Relaxed structures from a DFT study of the reaction Al(CH3)3(g) + NH2* → NH(Al(CH3)2)* + CH4(g) (exchange with a surface group; the two bonds swap partners) at a surface In atom on otherwise H-covered InN(0001)

They can include metastable forms and reference structures, such as a clean host or a free molecule. Learned potentials proposed many of the starting structures, and made any amorphous part.

A slab (AlB3C3F9H28In48N49), relaxed in r2SCAN+rVV10 with the first 45 atoms held:
141
Lattice="12.2549 0 0 -6.1275 10.6131 0 0 0 30" pbc="T T F"
F 3.507 1.156 6
F 9.5 2.459 6
F -0.753 3.46 6
F -2.62 4.693 6
F 3.373 5.997 6
F 5.375 6.998 6
F 3.507 8.231 6
F -2.754 9.535 6
F -0.753 10.536 6
B 4.085 0 6.457
B -2.042 3.538 6.457
B 4.085 7.075 6.457
H 10.213 0 6.987
H 1.021 1.769 6.987
H 7.149 1.769 6.987
H 4.085 3.538 6.987
H 1.021 5.307 6.987
H 7.149 5.307 6.987
H -2.043 7.075 6.987
H -5.106 8.844 6.987
H 1.021 8.844 6.987
N 4.085 0 7.997
N 10.213 0 7.997
N 1.021 1.769 7.997
N 7.149 1.769 7.997
N -2.042 3.538 7.997
N 4.085 3.538 7.997
N 1.021 5.307 7.997
N 7.149 5.307 7.997
N -2.043 7.075 7.997
N 4.085 7.075 7.997
N -5.106 8.844 7.997
N 1.021 8.844 7.997
In 2.042 0 8.685
In 8.17 0 8.685
In -1.021 1.769 8.685
In 5.106 1.769 8.685
In 2.042 3.538 8.685
In 8.17 3.538 8.685
In -1.021 5.307 8.685
In 5.106 5.307 8.685
In -4.085 7.075 8.685
In 2.042 7.075 8.685
In -1.021 8.844 8.685
In 5.106 8.844 8.685
N 11.234 1.762 10.849
N 2.044 3.54 10.829
N 8.167 3.538 10.849
N -1.019 5.308 10.848
N 5.11 5.302 10.841
N 2.036 7.077 10.838
N 8.166 7.077 10.826
N -1.015 8.842 10.848
N 5.107 8.852 10.838
N -4.09 10.609 10.849
N 2.046 10.611 10.828
N 5.106 1.773 10.851
In 1.022 1.771 11.541
In 7.152 1.763 11.544
In 1.026 5.312 11.55
In 7.147 5.31 11.55
In -2.047 7.077 11.539
In 4.085 7.078 11.537
In -2.041 3.535 11.555
In 4.086 3.544 11.554
In 1.028 8.844 11.554
In 7.139 8.84 11.554
In -2.044 10.611 11.555
In 4.085 10.607 11.56
N 1.025 1.778 13.69
N 7.156 1.754 13.694
N -2.039 3.533 13.743
N 4.079 3.551 13.707
N 1.034 5.314 13.697
N 7.149 5.321 13.696
N -2.056 7.078 13.685
N 4.085 7.081 13.692
N 1.041 8.848 13.7
N 7.132 8.83 13.7
N -2.045 10.607 13.746
N 4.078 10.598 13.709
In 11.25 1.728 14.393
In 5.122 1.797 14.373
In 2.034 3.544 14.425
In 8.133 3.54 14.379
In -1.002 5.341 14.375
In 5.109 5.325 14.412
In -4.086 7.081 14.442
In 2.054 7.08 14.433
In -0.991 8.806 14.384
In 5.098 8.835 14.449
In -4.13 10.604 14.381
In 2.046 10.61 14.458
N -1.014 5.346 16.546
N 8.17 0.007 16.587
N -0.989 1.737 16.573
N 5.118 1.791 16.563
N 2.032 3.546 16.563
N 8.139 3.526 16.553
N 5.125 5.317 16.555
N -4.083 7.083 16.567
N 2.033 7.084 16.566
N -1 8.806 16.558
N 5.104 8.854 16.589
N -4.131 10.61 16.553
In -2.036 3.539 16.877
In -2.053 10.595 16.864
In 4.076 3.578 17.216
In 4.077 7.094 17.305
In 7.167 1.747 17.386
In 1.039 1.784 17.382
In 1.022 5.325 17.352
In 7.161 5.326 17.352
In -2.072 7.078 17.398
In 1.04 8.846 17.392
In 7.136 8.822 17.393
In 4.074 10.6 17.402
H 10.221 0.054 19.138
H 1.17 1.798 19.123
H 6.999 1.865 19.12
H 1.004 5.244 19.089
H 7.141 5.256 19.089
H -2.015 7.056 19.129
H 1.003 8.844 19.129
H -5.078 8.864 19.129
N 4.063 3.37 19.452
H 3.153 6.01 19.514
H 5.04 6.047 19.506
C 4.085 6.585 19.48
H 4.843 2.728 19.606
H 3.217 2.816 19.608
H 4.065 7.422 20.172
Al 4.145 4.691 20.877
H 6.657 4.143 21.184
H 1.581 4.714 21.258
C 5.888 4.672 21.753
C 2.477 4.734 21.882
H 6.274 5.678 21.938
H 2.41 5.626 22.512
H 2.422 3.873 22.557
H 5.808 4.181 22.729

A slab (AlB3C2F9H24In48N49), relaxed in r2SCAN+rVV10 with the first 45 atoms held:
136
Lattice="12.2549 0 0 -6.1275 10.6131 0 0 0 30" pbc="T T F"
F 3.507 1.156 6
F 9.5 2.459 6
F -0.753 3.46 6
F -2.62 4.693 6
F 3.373 5.997 6
F 5.375 6.998 6
F 3.507 8.231 6
F -2.754 9.535 6
F -0.753 10.536 6
B 4.085 0 6.457
B -2.042 3.538 6.457
B 4.085 7.075 6.457
H 10.213 0 6.987
H 1.021 1.769 6.987
H 7.149 1.769 6.987
H 4.085 3.538 6.987
H 1.021 5.307 6.987
H 7.149 5.307 6.987
H -2.043 7.075 6.987
H -5.106 8.844 6.987
H 1.021 8.844 6.987
N 4.085 0 7.997
N 10.213 0 7.997
N 1.021 1.769 7.997
N 7.149 1.769 7.997
N -2.042 3.538 7.997
N 4.085 3.538 7.997
N 1.021 5.307 7.997
N 7.149 5.307 7.997
N -2.043 7.075 7.997
N 4.085 7.075 7.997
N -5.106 8.844 7.997
N 1.021 8.844 7.997
In 2.042 0 8.685
In 8.17 0 8.685
In -1.021 1.769 8.685
In 5.106 1.769 8.685
In 2.042 3.538 8.685
In 8.17 3.538 8.685
In -1.021 5.307 8.685
In 5.106 5.307 8.685
In -4.085 7.075 8.685
In 2.042 7.075 8.685
In -1.021 8.844 8.685
In 5.106 8.844 8.685
N 2.038 0.001 10.847
N -1.02 1.767 10.848
N 5.108 1.772 10.848
N 2.044 3.539 10.827
N 8.167 3.538 10.847
N -1.018 5.308 10.848
N 5.108 5.302 10.846
N -4.086 7.075 10.827
N 2.034 7.075 10.842
N -1.019 8.841 10.846
N 5.109 8.851 10.842
N 2.044 10.612 10.826
In 10.211 0 11.55
In 1.022 1.774 11.548
In 7.152 1.765 11.546
In 7.149 5.308 11.55
In -2.044 7.075 11.545
In 4.082 7.079 11.541
In 1.024 8.845 11.55
In 7.148 8.842 11.547
In -2.043 3.537 11.56
In 4.082 3.538 11.551
In 1.025 5.305 11.552
In -2.043 10.611 11.554
N 10.203 -0.001 13.694
N 1.027 1.784 13.696
N 7.161 1.757 13.693
N 4.075 3.537 13.7
N 10.21 3.537 13.748
N 1.033 5.298 13.7
N 7.151 5.317 13.699
N -2.052 7.073 13.692
N 4.078 7.087 13.708
N 7.15 8.834 13.693
N 1.03 8.852 13.695
N -2.043 10.608 13.738
In 2.007 0.001 14.386
In 11.25 1.736 14.399
In 5.129 1.792 14.387
In 8.133 3.536 14.394
In -1 5.335 14.394
In 5.105 5.304 14.383
In -4.083 7.08 14.443
In 2.023 7.078 14.408
In -1 8.811 14.392
In 5.115 8.863 14.403
In 2.044 3.539 14.462
In 2.046 10.609 14.457
N 5.102 5.313 16.532
N 2.005 0.007 16.556
N -0.999 1.74 16.57
N 5.142 1.773 16.557
N 2.048 3.537 16.594
N 8.127 3.535 16.58
N -1.002 5.337 16.564
N -4.082 7.08 16.574
N 2.004 7.078 16.563
N -1.006 8.797 16.564
N 5.128 8.884 16.557
N 2.046 10.61 16.577
In -2.04 3.538 16.897
In -2.044 10.6 16.882
In 4.073 7.105 17.025
In 4.087 3.539 17.347
In 7.131 5.33 17.302
In 7.157 1.739 17.428
In 1.036 1.788 17.416
In 1.035 5.297 17.406
In -2.062 7.069 17.409
In -5.099 8.84 17.387
In 1.034 8.859 17.402
In 4.066 10.611 17.406
H 1.026 1.724 19.145
H 0.998 5.333 19.137
H 7.005 5.327 19.099
H 3.51 6.395 19.136
H -2.059 7.039 19.14
H 5.097 7.377 19.106
H -5.083 8.843 19.121
H 0.991 8.829 19.133
H 4.125 10.602 19.136
H 7.266 1.726 19.155
N 4.586 3.607 19.341
H 4.751 2.68 19.719
C 4.434 6.695 19.664
Al 5.385 4.995 20.152
H 4.07 7.312 20.491
H 6.864 3.921 21.95
C 6.295 4.851 21.868
H 6.991 5.677 22.034
H 5.577 4.865 22.694
